Relaxed point defects in GeSi3 (Pmma)

Each is one defect in a periodic cell, named by the atoms that it adds and removes. Nearby atoms may have rearranged, and its site needn't be the most stable one. Unless it was free, the lattice is the bulk crystal's, which may come from another functional.

One Si vacancy (Ge32Si95, charge -1, atomic moments summing to 0.5 μB), loosely relaxed in r2SCAN+rVV10:
127
Lattice="7.76 -7.7562 0 -7.76 -7.7562 0 0 0 -21.9543" pbc="T T T"
Ge -2.897 -11.639 -21.238
Ge 0.954 -7.747 -21.234
Ge 4.862 -7.75 -21.237
Ge 0.956 -3.883 -21.233
Ge 0.992 -11.746 -21.132
Ge -6.763 -7.645 -21.132
Ge -2.938 -7.64 -21.13
Ge -2.933 -3.992 -21.132
Ge -2.902 -9.678 -19.795
Ge 0.964 -9.71 -19.795
Ge 4.855 -9.711 -19.794
Ge 0.941 -5.815 -19.76
Ge 4.874 -5.816 -19.761
Ge 0.965 -1.922 -19.793
Ge 1.358 -13.573 -19.381
Ge -3.312 -5.815 -19.364
Si -0.901 -13.572 -18.435
Si -4.848 -9.652 -18.422
Si -0.969 -9.692 -18.383
Si 2.91 -9.736 -18.421
Si -1.044 -5.816 -18.432
Si 2.909 -5.816 -18.414
Si -0.97 -1.938 -18.383
Si 2.915 -11.784 -17.203
Si -4.843 -7.605 -17.205
Si -0.973 -11.653 -17.066
Si 2.912 -7.774 -17.058
Si -0.963 -7.734 -17.063
Si 6.786 -7.734 -17.065
Si -0.964 -3.897 -17.065
Si 2.912 -3.859 -17.057
Si 1.005 -11.659 -15.769
Si -6.754 -7.73 -15.77
Si -2.939 -7.731 -15.765
Si -2.94 -3.902 -15.766
Si -2.907 -11.621 -15.716
Si 0.972 -7.767 -15.714
Si 4.852 -7.766 -15.714
Si 0.97 -3.865 -15.716
Si 0.974 -13.573 -14.385
Si -2.925 -9.673 -14.386
Si 0.99 -9.718 -14.387
Si 4.836 -9.716 -14.386
Si -2.91 -5.816 -14.383
Si 0.977 -5.816 -14.372
Si 4.845 -5.815 -14.372
Si 0.989 -1.916 -14.388
Si -0.967 -13.573 -13.029
Si -4.849 -9.683 -13.017
Si -0.967 -9.695 -13.042
Si 2.913 -9.707 -13.016
Si -4.848 -5.816 -13.026
Si -0.969 -5.817 -13.028
Si 2.911 -5.816 -13.015
Si -0.967 -1.938 -13.042
Si -0.971 -11.632 -11.68
Si 2.911 -11.642 -11.663
Si -0.965 -7.758 -11.679
Si 2.91 -7.76 -11.67
Si 6.788 -7.757 -11.679
Si -4.849 -7.748 -11.664
Si -0.965 -3.876 -11.679
Si 2.911 -3.872 -11.669
Si -2.907 -11.635 -10.319
Si 0.967 -11.635 -10.318
Si -6.793 -7.755 -10.317
Si -2.905 -7.756 -10.318
Si 0.969 -7.755 -10.317
Si 4.852 -7.755 -10.319
Si -2.904 -3.878 -10.317
Si 0.969 -3.878 -10.318
Si 0.966 -13.573 -8.964
Si -2.908 -9.696 -8.968
Si 0.969 -9.695 -8.967
Si 4.852 -9.694 -8.968
Si -2.906 -5.817 -8.965
Si 0.968 -5.816 -8.964
Si 4.852 -5.817 -8.965
Si 0.969 -1.939 -8.967
Si -0.971 -13.574 -7.607
Si -4.85 -9.696 -7.616
Si -0.97 -9.694 -7.613
Si 2.91 -9.696 -7.615
Si -4.85 -5.817 -7.611
Si -0.97 -5.817 -7.607
Si 2.91 -5.817 -7.611
Si -0.97 -1.938 -7.613
Si -0.97 -11.632 -6.26
Si 2.91 -11.631 -6.26
Si -4.85 -7.76 -6.261
Si -0.969 -7.758 -6.259
Si 2.911 -7.759 -6.261
Si 6.789 -7.759 -6.259
Si -0.97 -3.875 -6.26
Si 2.911 -3.876 -6.261
Si -2.91 -11.63 -4.905
Si 0.968 -11.634 -4.905
Si -6.792 -7.757 -4.905
Si -2.909 -7.755 -4.904
Si 0.972 -7.76 -4.905
Si 4.849 -7.759 -4.903
Si -2.908 -3.877 -4.905
Si 0.971 -3.875 -4.905
Si 0.976 -13.574 -3.562
Si -2.906 -9.693 -3.55
Si -2.916 -5.816 -3.56
Si 0.966 -5.818 -3.564
Si 4.852 -5.816 -3.563
Si 0.966 -1.938 -3.55
Si 0.966 -9.696 -3.549
Si 4.854 -9.696 -3.548
Ge -0.965 -13.574 -2.167
Ge -4.85 -9.682 -2.152
Ge -4.851 -5.816 -2.151
Ge -0.974 -5.817 -2.166
Ge 2.908 -5.817 -2.169
Ge -0.97 -9.693 -2.132
Ge 2.91 -9.71 -2.149
Ge -0.969 -1.935 -2.132
Ge -0.928 -11.653 -0.682
Ge 2.909 -11.649 -0.658
Ge 2.907 -7.761 -0.705
Ge -4.85 -7.743 -0.664
Ge -1.015 -7.735 -0.678
Ge 6.833 -7.734 -0.677
Ge -1.009 -3.897 -0.681
Ge 2.908 -3.872 -0.706

One interstitial Ge atom (Ge33Si96, charge +2), relaxed in r2SCAN+rVV10:
129
Lattice="7.76 -7.7562 0 -7.76 -7.7562 0 0 0 -21.9543" pbc="T T T"
Ge -2.916 -11.668 -21.254
Ge 0.964 -11.599 -21.257
Ge -6.958 -7.755 -21.328
Ge -2.757 -7.756 -21.323
Ge 0.964 -3.913 -21.256
Ge -2.914 -3.845 -21.254
Ge 0.985 -7.756 -21.211
Ge 4.815 -7.756 -21.205
Ge -4.86 -7.762 -19.852
Ge 0.9 -13.511 -19.77
Ge -2.85 -9.757 -19.767
Ge 0.969 -9.695 -19.767
Ge 4.84 -9.696 -19.765
Ge -2.852 -5.758 -19.768
Ge 0.969 -5.818 -19.766
Ge 4.841 -5.817 -19.765
Ge 0.898 -2 -19.769
Si 2.904 -9.676 -18.364
Si 2.905 -5.838 -18.365
Si -1.006 -13.571 -18.336
Si -4.856 -9.78 -18.312
Si -0.943 -9.697 -18.336
Si -0.944 -5.815 -18.337
Si -4.856 -5.735 -18.315
Si -1.008 -1.942 -18.335
Si -0.974 -11.634 -17.002
Si 2.904 -11.557 -16.968
Si -4.857 -7.756 -16.978
Si -0.966 -7.756 -17.009
Si 2.904 -7.757 -17.017
Si 6.771 -7.756 -17.009
Si 2.904 -3.958 -16.966
Si -0.975 -3.879 -17.001
Si -6.817 -7.755 -15.657
Si -2.898 -7.757 -15.655
Si 0.971 -7.757 -15.662
Si 4.835 -7.756 -15.66
Si -2.905 -11.641 -15.647
Si 0.955 -11.629 -15.646
Si -2.906 -3.873 -15.647
Si 0.955 -3.884 -15.645
Si 0.966 -13.573 -14.315
Si -2.92 -9.698 -14.316
Si 0.963 -9.689 -14.312
Si 4.845 -9.689 -14.312
Si -2.919 -5.816 -14.316
Si 0.962 -5.826 -14.312
Si 4.844 -5.823 -14.311
Si 0.966 -1.939 -14.316
Si -0.975 -13.576 -12.974
Si -4.857 -9.694 -12.971
Si -0.978 -9.692 -12.974
Si 2.904 -9.695 -12.971
Si -4.856 -5.819 -12.971
Si -0.978 -5.821 -12.974
Si 2.903 -5.818 -12.971
Si -0.975 -1.937 -12.974
Si -0.977 -11.634 -11.637
Si 2.903 -11.634 -11.633
Si -4.856 -7.757 -11.63
Si -0.979 -7.756 -11.633
Si 2.904 -7.756 -11.631
Si 6.785 -7.757 -11.634
Si -0.977 -3.879 -11.637
Si 2.903 -3.878 -11.633
Si -2.916 -11.635 -10.293
Si 0.962 -11.634 -10.293
Si -6.8 -7.756 -10.292
Si -2.914 -7.757 -10.289
Si 0.961 -7.756 -10.293
Si 4.845 -7.756 -10.291
Si -2.916 -3.877 -10.293
Si 0.961 -3.878 -10.292
Si 0.96 -13.574 -8.953
Si -2.915 -9.696 -8.952
Si 0.961 -9.695 -8.953
Si 4.843 -9.695 -8.952
Si -2.915 -5.817 -8.953
Si 0.961 -5.818 -8.954
Si 4.843 -5.817 -8.952
Si 0.96 -1.938 -8.952
Si -0.979 -13.573 -7.608
Si -4.858 -9.692 -7.616
Si -0.976 -9.696 -7.607
Si 2.901 -9.695 -7.613
Si -4.858 -5.821 -7.617
Si -0.976 -5.817 -7.608
Si 2.901 -5.817 -7.614
Si -0.979 -1.939 -7.607
Si -0.979 -11.635 -6.266
Si 2.902 -11.64 -6.283
Si -4.858 -7.756 -6.272
Si -0.976 -7.756 -6.268
Si 2.903 -7.756 -6.273
Si 6.78 -7.756 -6.267
Si -0.979 -3.878 -6.266
Si 2.903 -3.873 -6.283
Si -2.928 -11.63 -4.931
Si 0.971 -11.639 -4.933
Si -6.797 -7.757 -4.926
Si -2.92 -7.757 -4.926
Si 0.965 -7.756 -4.926
Si 4.839 -7.757 -4.924
Si -2.928 -3.882 -4.932
Si 0.971 -3.874 -4.934
Si 0.963 -13.576 -3.592
Si -2.92 -9.693 -3.591
Si 0.978 -9.703 -3.6
Si 4.825 -9.703 -3.598
Si -2.92 -5.82 -3.591
Si 0.978 -5.809 -3.6
Si 4.826 -5.81 -3.599
Si 0.962 -1.938 -3.591
Ge -0.99 -13.544 -2.223
Ge -4.859 -9.721 -2.197
Ge -0.965 -9.725 -2.224
Ge 2.901 -9.689 -2.186
Ge -4.858 -5.791 -2.197
Ge -0.966 -5.789 -2.224
Ge 2.901 -5.825 -2.186
Ge -0.99 -1.967 -2.223
Ge -4.854 -7.756 -0.776
Ge -0.846 -7.757 -0.837
Ge 6.643 -7.756 -0.835
Ge -0.977 -11.635 -0.739
Ge 2.905 -11.623 -0.736
Ge 2.903 -7.756 -0.728
Ge -0.976 -3.878 -0.74
Ge 2.904 -3.89 -0.737

One interstitial Ge atom (Ge33Si96, charge -2), loosely relaxed in r2SCAN+rVV10:
129
Lattice="7.76 -7.7562 0 -7.76 -7.7562 0 0 0 -21.9543" pbc="T T T"
Ge -6.903 -7.758 -21.277
Ge -2.825 -7.756 -21.252
Ge -2.906 -11.645 -21.233
Ge 0.974 -11.626 -21.234
Ge 0.951 -7.756 -21.245
Ge 4.862 -7.756 -21.248
Ge -2.906 -3.868 -21.233
Ge 0.974 -3.887 -21.234
Ge 0.958 -9.684 -19.771
Ge 4.862 -9.682 -19.77
Ge 0.958 -5.829 -19.77
Ge 4.862 -5.83 -19.77
Ge 0.96 -13.534 -19.708
Ge -2.902 -9.74 -19.709
Ge -2.902 -5.773 -19.709
Ge 0.959 -1.981 -19.706
Ge -4.892 -7.758 -19.513
Si 2.91 -9.641 -18.382
Si 2.91 -5.872 -18.382
Si -0.984 -13.576 -18.333
Si -0.956 -9.695 -18.335
Si -0.956 -5.818 -18.335
Si -0.985 -1.937 -18.333
Si -4.843 -9.895 -18.198
Si -4.843 -5.619 -18.2
Si -0.97 -11.635 -17.012
Si 2.912 -11.457 -16.951
Si -4.853 -7.756 -17.002
Si -0.967 -7.756 -17.022
Si 2.908 -7.757 -17.03
Si 6.784 -7.756 -17.02
Si 2.912 -4.057 -16.95
Si -0.97 -3.878 -17.012
Si -6.798 -7.757 -15.672
Si -2.905 -7.756 -15.67
Si 0.969 -7.756 -15.669
Si 4.847 -7.757 -15.666
Si -2.898 -11.662 -15.643
Si 0.959 -11.608 -15.644
Si -2.898 -3.851 -15.644
Si 0.959 -3.905 -15.644
Si 0.98 -13.566 -14.351
Si -2.92 -9.704 -14.35
Si -2.919 -5.808 -14.35
Si 0.98 -1.948 -14.351
Si 0.958 -9.678 -14.32
Si 4.861 -9.677 -14.318
Si 0.959 -5.835 -14.32
Si 4.861 -5.837 -14.318
Si -0.955 -13.582 -12.995
Si -4.849 -9.698 -13
Si -0.984 -9.688 -12.995
Si 2.909 -9.694 -12.991
Si -4.849 -5.814 -13.001
Si -0.984 -5.825 -12.995
Si 2.91 -5.819 -12.991
Si -0.954 -1.931 -12.995
Si -0.969 -11.634 -11.668
Si 2.911 -11.635 -11.661
Si -4.85 -7.756 -11.672
Si -0.983 -7.756 -11.659
Si 2.91 -7.757 -11.659
Si 6.804 -7.756 -11.659
Si -0.969 -3.878 -11.668
Si 2.911 -3.878 -11.662
Si -2.908 -11.635 -10.314
Si 0.969 -11.634 -10.314
Si -6.785 -7.756 -10.313
Si -2.915 -7.756 -10.312
Si 0.964 -7.756 -10.316
Si 4.857 -7.756 -10.317
Si -2.907 -3.877 -10.314
Si 0.969 -3.878 -10.314
Si 0.97 -13.575 -8.98
Si -2.908 -9.694 -8.979
Si 0.967 -9.694 -8.978
Si 4.854 -9.693 -8.979
Si -2.909 -5.818 -8.979
Si 0.966 -5.818 -8.978
Si 4.854 -5.819 -8.978
Si 0.969 -1.937 -8.98
Si -0.968 -13.575 -7.632
Si -4.85 -9.691 -7.648
Si -0.97 -9.694 -7.63
Si 2.911 -9.693 -7.638
Si -4.849 -5.822 -7.647
Si -0.971 -5.818 -7.63
Si 2.91 -5.817 -7.639
Si -0.969 -1.936 -7.631
Si -0.971 -11.634 -6.286
Si 2.909 -11.641 -6.309
Si -4.849 -7.757 -6.295
Si -0.97 -7.756 -6.278
Si 2.91 -7.755 -6.289
Si 6.794 -7.756 -6.28
Si -0.971 -3.877 -6.286
Si 2.909 -3.87 -6.308
Si -2.924 -11.63 -4.946
Si 0.982 -11.637 -4.946
Si -6.782 -7.755 -4.929
Si -2.915 -7.755 -4.929
Si 0.974 -7.756 -4.927
Si 4.848 -7.756 -4.931
Si -2.924 -3.881 -4.947
Si 0.981 -3.874 -4.945
Si 0.977 -13.569 -3.598
Si -2.919 -9.7 -3.599
Si 0.982 -9.708 -3.604
Si 4.832 -9.709 -3.607
Si -2.918 -5.811 -3.598
Si 0.982 -5.803 -3.604
Si 4.831 -5.803 -3.607
Si 0.977 -1.941 -3.599
Ge -0.985 -13.542 -2.239
Ge -4.851 -9.696 -2.199
Ge -0.961 -9.716 -2.233
Ge 2.908 -9.694 -2.188
Ge -4.85 -5.816 -2.199
Ge -0.96 -5.794 -2.234
Ge 2.908 -5.819 -2.188
Ge -0.985 -1.969 -2.239
Ge -0.933 -7.755 -0.828
Ge 6.73 -7.756 -0.848
Ge -0.967 -11.632 -0.744
Ge 2.914 -11.636 -0.736
Ge -4.857 -7.757 -0.737
Ge 2.904 -7.756 -0.721
Ge -0.967 -3.879 -0.744
Ge 2.914 -3.876 -0.736

One interstitial Ge atom (Ge33Si96, charge +1, atomic moments summing to 0.3 μB), loosely relaxed in r2SCAN+rVV10:
129
Lattice="7.76 -7.7562 0 -7.76 -7.7562 0 0 0 -21.9543" pbc="T T T"
Ge -6.919 -7.756 -21.309
Ge -2.789 -7.756 -21.305
Ge -2.921 -11.66 -21.237
Ge 0.971 -11.608 -21.24
Ge 0.976 -7.757 -21.215
Ge 4.827 -7.756 -21.209
Ge -2.921 -3.853 -21.237
Ge 0.971 -3.905 -21.24
Ge 0.965 -9.691 -19.764
Ge 4.843 -9.692 -19.761
Ge -4.863 -7.759 -19.751
Ge 0.964 -5.822 -19.763
Ge 4.843 -5.821 -19.761
Ge 0.916 -13.52 -19.747
Ge -2.87 -9.748 -19.748
Ge -2.87 -5.765 -19.748
Ge 0.915 -1.993 -19.747
Si 2.903 -9.661 -18.365
Si 2.903 -5.853 -18.365
Si -1.002 -13.571 -18.333
Si -4.857 -9.803 -18.257
Si -0.951 -9.698 -18.335
Si -0.951 -5.815 -18.335
Si -4.856 -5.711 -18.257
Si -1.002 -1.942 -18.332
Si -0.975 -11.634 -17.006
Si 2.905 -11.521 -16.97
Si -4.858 -7.757 -16.981
Si -0.972 -7.757 -17.013
Si 2.901 -7.757 -17.021
Si 6.776 -7.756 -17.012
Si 2.905 -3.993 -16.969
Si -0.976 -3.879 -17.006
Si -2.907 -11.647 -15.652
Si 0.956 -11.623 -15.651
Si -6.81 -7.757 -15.662
Si -2.906 -7.756 -15.66
Si 0.966 -7.756 -15.667
Si 4.836 -7.757 -15.667
Si -2.907 -3.866 -15.652
Si 0.955 -3.89 -15.651
Si 0.967 -13.569 -14.332
Si -2.921 -9.703 -14.332
Si 0.958 -9.686 -14.322
Si 4.848 -9.687 -14.321
Si -2.921 -5.81 -14.331
Si 0.958 -5.827 -14.321
Si 4.848 -5.826 -14.321
Si 0.967 -1.945 -14.332
Si -0.972 -13.576 -12.982
Si -4.857 -9.695 -12.986
Si -0.982 -9.693 -12.983
Si 2.902 -9.694 -12.985
Si -4.858 -5.818 -12.986
Si -0.982 -5.82 -12.983
Si 2.903 -5.819 -12.984
Si -0.972 -1.938 -12.983
Si -0.977 -11.634 -11.645
Si 2.903 -11.634 -11.646
Si -4.858 -7.757 -11.649
Si -0.982 -7.756 -11.643
Si 2.902 -7.757 -11.644
Si 6.788 -7.757 -11.643
Si -0.977 -3.878 -11.645
Si 2.903 -3.879 -11.646
Si -2.918 -11.635 -10.301
Si 0.963 -11.635 -10.3
Si -6.796 -7.756 -10.302
Si -2.919 -7.756 -10.302
Si 0.96 -7.756 -10.302
Si 4.844 -7.756 -10.303
Si -2.918 -3.879 -10.301
Si 0.963 -3.878 -10.301
Si 0.961 -13.576 -8.96
Si -2.917 -9.694 -8.961
Si 0.961 -9.694 -8.96
Si 4.843 -9.695 -8.962
Si -2.917 -5.819 -8.96
Si 0.961 -5.818 -8.96
Si 4.843 -5.818 -8.961
Si 0.961 -1.937 -8.961
Si -0.978 -13.574 -7.615
Si -4.858 -9.693 -7.62
Si -0.978 -9.695 -7.615
Si 2.902 -9.696 -7.619
Si -4.858 -5.82 -7.619
Si -0.979 -5.818 -7.614
Si 2.902 -5.817 -7.618
Si -0.978 -1.938 -7.615
Si -0.978 -11.635 -6.274
Si 2.903 -11.638 -6.283
Si -4.858 -7.757 -6.272
Si -0.975 -7.757 -6.27
Si 2.902 -7.756 -6.274
Si 6.781 -7.756 -6.27
Si -0.977 -3.878 -6.274
Si 2.902 -3.874 -6.283
Si -2.924 -11.633 -4.934
Si 0.968 -11.637 -4.935
Si -6.798 -7.756 -4.923
Si -2.916 -7.756 -4.925
Si 0.965 -7.756 -4.921
Si 4.84 -7.756 -4.923
Si -2.923 -3.879 -4.934
Si 0.968 -3.876 -4.934
Si 0.961 -13.57 -3.591
Si -2.916 -9.698 -3.593
Si 0.975 -9.704 -3.593
Si 4.83 -9.703 -3.593
Si -2.916 -5.814 -3.593
Si 0.975 -5.808 -3.593
Si 4.83 -5.81 -3.592
Si 0.961 -1.942 -3.591
Ge -0.987 -13.547 -2.211
Ge -4.857 -9.715 -2.206
Ge -0.967 -9.723 -2.213
Ge 2.902 -9.692 -2.18
Ge -4.857 -5.797 -2.206
Ge -0.968 -5.789 -2.213
Ge 2.902 -5.82 -2.18
Ge -0.987 -1.965 -2.211
Ge -4.852 -7.756 -0.775
Ge -0.874 -7.756 -0.82
Ge 6.677 -7.757 -0.813
Ge -0.976 -11.634 -0.723
Ge 2.906 -11.633 -0.734
Ge 2.903 -7.756 -0.72
Ge -0.976 -3.878 -0.722
Ge 2.906 -3.879 -0.734

One interstitial Ge atom (Ge33Si96, charge -1, atomic moments summing to 0.3 μB), loosely relaxed in r2SCAN+rVV10:
129
Lattice="7.76 -7.7562 0 -7.76 -7.7562 0 0 0 -21.9543" pbc="T T T"
Ge -6.897 -7.756 -21.285
Ge -2.823 -7.756 -21.255
Ge -2.91 -11.65 -21.234
Ge 0.976 -11.62 -21.236
Ge 0.955 -7.757 -21.237
Ge 4.851 -7.757 -21.232
Ge -2.909 -3.862 -21.234
Ge 0.976 -3.894 -21.236
Ge 0.96 -9.686 -19.769
Ge 4.857 -9.686 -19.767
Ge 0.96 -5.828 -19.77
Ge 4.857 -5.827 -19.767
Ge 0.947 -13.527 -19.72
Ge -2.896 -9.744 -19.722
Ge -2.896 -5.768 -19.722
Ge 0.947 -1.986 -19.72
Ge -4.9 -7.757 -19.555
Si 2.908 -9.643 -18.378
Si 2.908 -5.87 -18.378
Si -0.988 -13.573 -18.333
Si -0.956 -9.696 -18.336
Si -0.956 -5.816 -18.337
Si -0.988 -1.94 -18.332
Si -4.847 -9.878 -18.206
Si -4.847 -5.635 -18.207
Si -0.969 -11.634 -17.011
Si 2.914 -11.465 -16.955
Si -4.859 -7.756 -17
Si -0.969 -7.756 -17.022
Si 2.906 -7.756 -17.028
Si 6.784 -7.756 -17.021
Si 2.914 -4.049 -16.955
Si -0.969 -3.879 -17.011
Si -6.801 -7.756 -15.673
Si -2.909 -7.756 -15.673
Si 0.968 -7.757 -15.671
Si 4.845 -7.756 -15.671
Si -2.896 -11.659 -15.647
Si 0.961 -11.611 -15.649
Si -2.897 -3.853 -15.647
Si 0.961 -3.902 -15.649
Si 0.978 -13.567 -14.352
Si -2.919 -9.706 -14.351
Si -2.918 -5.807 -14.351
Si 0.978 -1.946 -14.352
Si 0.959 -9.677 -14.325
Si 4.86 -9.68 -14.324
Si 0.959 -5.835 -14.325
Si 4.859 -5.832 -14.324
Si -0.957 -13.58 -12.995
Si -4.85 -9.697 -13.002
Si -0.983 -9.69 -12.995
Si 2.909 -9.693 -12.994
Si -4.85 -5.815 -13.002
Si -0.982 -5.823 -12.995
Si 2.909 -5.819 -12.994
Si -0.957 -1.933 -12.995
Si -0.971 -11.634 -11.666
Si 2.911 -11.635 -11.662
Si -4.851 -7.756 -11.671
Si -0.98 -7.756 -11.658
Si 2.908 -7.756 -11.659
Si 6.804 -7.756 -11.657
Si -0.971 -3.878 -11.665
Si 2.911 -3.878 -11.663
Si -2.909 -11.635 -10.315
Si 0.969 -11.634 -10.316
Si -6.783 -7.756 -10.314
Si -2.915 -7.756 -10.314
Si 0.965 -7.756 -10.316
Si 4.854 -7.756 -10.318
Si -2.909 -3.877 -10.315
Si 0.97 -3.878 -10.316
Si 0.971 -13.575 -8.977
Si -2.909 -9.694 -8.976
Si 0.968 -9.694 -8.977
Si 4.853 -9.694 -8.977
Si -2.91 -5.818 -8.977
Si 0.968 -5.818 -8.976
Si 4.854 -5.818 -8.977
Si 0.971 -1.937 -8.977
Si -0.967 -13.574 -7.63
Si -4.849 -9.692 -7.639
Si -0.97 -9.695 -7.629
Si 2.911 -9.692 -7.635
Si -4.849 -5.821 -7.638
Si -0.971 -5.817 -7.629
Si 2.911 -5.819 -7.635
Si -0.968 -1.938 -7.63
Si -0.97 -11.635 -6.287
Si 2.911 -11.638 -6.301
Si -4.849 -7.757 -6.288
Si -0.969 -7.756 -6.28
Si 2.91 -7.755 -6.285
Si 6.793 -7.756 -6.28
Si -0.97 -3.877 -6.287
Si 2.911 -3.874 -6.301
Si -2.918 -11.632 -4.945
Si 0.979 -11.636 -4.945
Si -6.785 -7.755 -4.929
Si -2.911 -7.756 -4.93
Si 0.973 -7.756 -4.928
Si 4.849 -7.756 -4.93
Si -2.918 -3.88 -4.945
Si 0.979 -3.876 -4.944
Si 0.975 -13.568 -3.597
Si -2.912 -9.7 -3.599
Si 0.983 -9.707 -3.601
Si 4.836 -9.706 -3.603
Si -2.912 -5.812 -3.599
Si 0.983 -5.805 -3.601
Si 4.835 -5.806 -3.603
Si 0.976 -1.943 -3.598
Ge -0.981 -13.548 -2.228
Ge -4.846 -9.7 -2.204
Ge -0.96 -9.717 -2.225
Ge 2.91 -9.693 -2.185
Ge -4.846 -5.812 -2.204
Ge -0.959 -5.795 -2.225
Ge 2.909 -5.819 -2.185
Ge -0.981 -1.964 -2.228
Ge -0.926 -7.756 -0.817
Ge 6.716 -7.756 -0.826
Ge -0.968 -11.634 -0.737
Ge 2.914 -11.637 -0.736
Ge -4.85 -7.756 -0.746
Ge 2.904 -7.757 -0.719
Ge -0.967 -3.878 -0.738
Ge 2.914 -3.875 -0.737

One interstitial Si atom (Ge32Si97, charge +2), loosely relaxed in r2SCAN+rVV10:
129
Lattice="7.76 -7.7562 0 -7.76 -7.7562 0 0 0 -21.9543" pbc="T T T"
Ge 4.698 -7.755 -21.367
Ge -2.893 -11.597 -21.274
Ge 0.988 -11.608 -21.271
Si -6.666 -7.757 -21.298
Ge -2.892 -3.914 -21.275
Ge 0.987 -3.905 -21.271
Ge -2.895 -7.755 -21.239
Ge 0.949 -7.756 -21.221
Ge 6.743 -7.76 -19.89
Ge 1.059 -13.543 -19.81
Ge 4.809 -9.763 -19.783
Ge -2.889 -9.689 -19.786
Ge 0.984 -9.7 -19.783
Ge -2.89 -5.822 -19.786
Ge 0.983 -5.813 -19.782
Ge 4.81 -5.75 -19.784
Ge 1.059 -1.971 -19.809
Si -4.804 -9.696 -18.359
Si -0.952 -9.679 -18.384
Si 2.898 -9.694 -18.355
Si -4.804 -5.818 -18.359
Si -0.953 -5.835 -18.383
Si 2.899 -5.818 -18.357
Si -0.931 -13.494 -18.338
Si -0.932 -2.02 -18.336
Si -0.951 -11.56 -16.988
Si 2.929 -11.636 -17.026
Si -4.816 -7.757 -17.028
Si -0.951 -7.757 -17.038
Si 2.919 -7.756 -17.026
Si 6.813 -7.756 -17
Si -0.951 -3.955 -16.988
Si 2.929 -3.878 -17.025
Si -2.902 -11.631 -15.667
Si 0.999 -11.63 -15.668
Si -6.749 -7.756 -15.677
Si -2.882 -7.756 -15.679
Si 0.98 -7.757 -15.681
Si 4.852 -7.757 -15.676
Si -2.902 -3.882 -15.667
Si 0.999 -3.883 -15.667
Si 0.985 -13.573 -14.336
Si -2.894 -9.69 -14.331
Si 0.986 -9.689 -14.332
Si 4.871 -9.696 -14.333
Si -2.893 -5.822 -14.331
Si 0.988 -5.825 -14.333
Si 4.87 -5.818 -14.334
Si 0.986 -1.94 -14.335
Si -0.952 -13.574 -12.99
Si -4.834 -9.692 -12.991
Si -0.954 -9.694 -12.989
Si 2.927 -9.693 -12.994
Si -4.834 -5.82 -12.993
Si -0.952 -5.819 -12.989
Si 2.928 -5.822 -12.993
Si -0.95 -1.938 -12.989
Si -0.955 -11.634 -11.65
Si 2.927 -11.634 -11.655
Si 2.929 -7.758 -11.65
Si -0.955 -3.879 -11.65
Si 2.927 -3.879 -11.656
Si -4.837 -7.755 -11.649
Si -0.954 -7.756 -11.647
Si 6.807 -7.756 -11.648
Si -2.896 -11.633 -10.31
Si 0.987 -11.633 -10.312
Si -6.773 -7.756 -10.304
Si -2.898 -7.756 -10.309
Si 0.988 -7.756 -10.309
Si 4.864 -7.755 -10.307
Si -2.896 -3.879 -10.309
Si 0.987 -3.879 -10.312
Si 0.986 -13.57 -8.967
Si -2.897 -9.695 -8.968
Si 0.987 -9.695 -8.969
Si 4.861 -9.696 -8.97
Si -2.898 -5.818 -8.968
Si 0.985 -5.817 -8.969
Si 4.862 -5.815 -8.969
Si 0.985 -1.941 -8.968
Si -0.958 -13.577 -7.631
Si -4.835 -9.696 -7.624
Si -0.956 -9.694 -7.63
Si 2.924 -9.696 -7.623
Si -4.835 -5.816 -7.621
Si -0.957 -5.816 -7.629
Si 2.923 -5.813 -7.623
Si -0.959 -1.936 -7.632
Si -0.963 -11.638 -6.296
Si 2.927 -11.633 -6.279
Si -4.832 -7.757 -6.283
Si -0.959 -7.755 -6.29
Si 2.921 -7.754 -6.285
Si 6.804 -7.757 -6.287
Si -0.962 -3.873 -6.296
Si 2.928 -3.877 -6.278
Si 0.973 -11.639 -4.953
Si 0.973 -3.872 -4.953
Si -2.889 -11.636 -4.932
Si -6.777 -7.754 -4.942
Si -2.893 -7.754 -4.937
Si 0.979 -7.756 -4.944
Si 4.864 -7.757 -4.943
Si -2.889 -3.876 -4.934
Si 0.986 -13.573 -3.608
Si -2.891 -9.694 -3.602
Si 0.964 -9.704 -3.622
Si 4.865 -9.686 -3.6
Si -2.89 -5.816 -3.601
Si 0.965 -5.808 -3.622
Si 4.863 -5.826 -3.6
Si 0.987 -1.937 -3.61
Ge -0.951 -13.542 -2.213
Ge -4.835 -9.711 -2.22
Ge -0.957 -9.686 -2.205
Ge 2.905 -9.728 -2.243
Ge -4.834 -5.801 -2.22
Ge -0.955 -5.825 -2.205
Ge 2.905 -5.785 -2.241
Ge -0.949 -1.967 -2.212
Ge 2.77 -7.757 -0.861
Ge -0.952 -11.618 -0.753
Ge 2.925 -11.634 -0.756
Ge -4.792 -7.756 -0.799
Ge 6.848 -7.754 -0.787
Ge -0.952 -3.892 -0.754
Ge 2.924 -3.878 -0.755
Ge -0.968 -7.756 -0.746
